Crystal record: HfTiNb2Se8 (C2/m)

This crystal was modelled from ZrNbSe4 (P2/m; itself a constructed crystal) by replacing Zr by Hf, then replacing 50% of the Hf by Ti in an ordered pattern.

How was it computed?
The geometry is from r2SCAN+D3(BJ) (500 eV cutoff) under symmetry constraints. Values from the hybrid HSE06+D3(BJ) and rVV10 follow a separate relaxation.

Computing times, on virtual CPUs of a shared AMD EPYC server
Method | k-points | One run
r2SCAN+D3(BJ) | 5×5×5 | 2 min on 1 CPU
rVV10 | 5×5×5 | 89 s on 1 CPU
r2SCAN | 5×5×5 | 60 s on 2 CPUs
HSE06+D3(BJ) | 5×5×5 | 62 s on 8 CPUs
One run is the wall time to compute the 12-atom cell from scratch, at fixed geometry with those k-points, plus any analysis of its bands, orbitals and charges, which differs between methods.

HSE06+D3(BJ): In tests on layered crystals, this functional made a layer's own lattice about 1% too small, and put the layers about 3% too close. HSE06+D3(BJ) tends to make a metal's bands too wide and its moments too large, so a GGA is often nearer to measurement. The density of states is a broadened average over interpolated bands, and can be 20% or more from the value at the Fermi level itself.

Where are the atoms?
data_HfTiNb2Se8
_symmetry_space_group_name_H-M 'C2/m'
_symmetry_Int_Tables_number 12
_cell_length_a 12.326
_cell_length_b 7.115
_cell_length_c 8.727
_cell_angle_alpha 90
_cell_angle_beta 134.86
_cell_angle_gamma 90
loop_
_atom_site_label
_atom_site_fract_x
_atom_site_fract_y
_atom_site_fract_z
Se1 0.5374 0 0.3376
Se2 0.0363 0 0.3293
Se3 0.2126 0.2433 0.1675
Ti1 0 0 0
Hf1 0 0.5 0
Nb1 0.25 0.25 0.5

What does the calculation predict?
Property | Method and value
Formation energy (eV/atom) | r2SCAN+D3(BJ) gives −1.163, HSE06+D3(BJ) gives −1.127, rVV10 gives −0.955
Volume per atom (Å³) | r2SCAN+D3(BJ) gives 22.60, HSE06+D3(BJ) gives 20.78, rVV10 gives 23.33
Bulk modulus (GPa) | rVV10 gives 41
Density of states within 0.4 eV of E_F (states/eV per atom) | r2SCAN+D3(BJ) gives 0.47, HSE06+D3(BJ) gives 0.35, rVV10 gives 0.53

It has no band gap in r2SCAN+D3(BJ), and the states at the Fermi level are mainly Nb d and Se p. It has none in HSE06+D3(BJ) either.

What is known of its stability?
At 0 K, r2SCAN+D3(BJ) finds no imaginary vibration at the zone centre. Its r2SCAN+D3(BJ) energy of mixing from HfNbSe4 and TiNbSe4 in the P2/m structure is +4 meV/atom.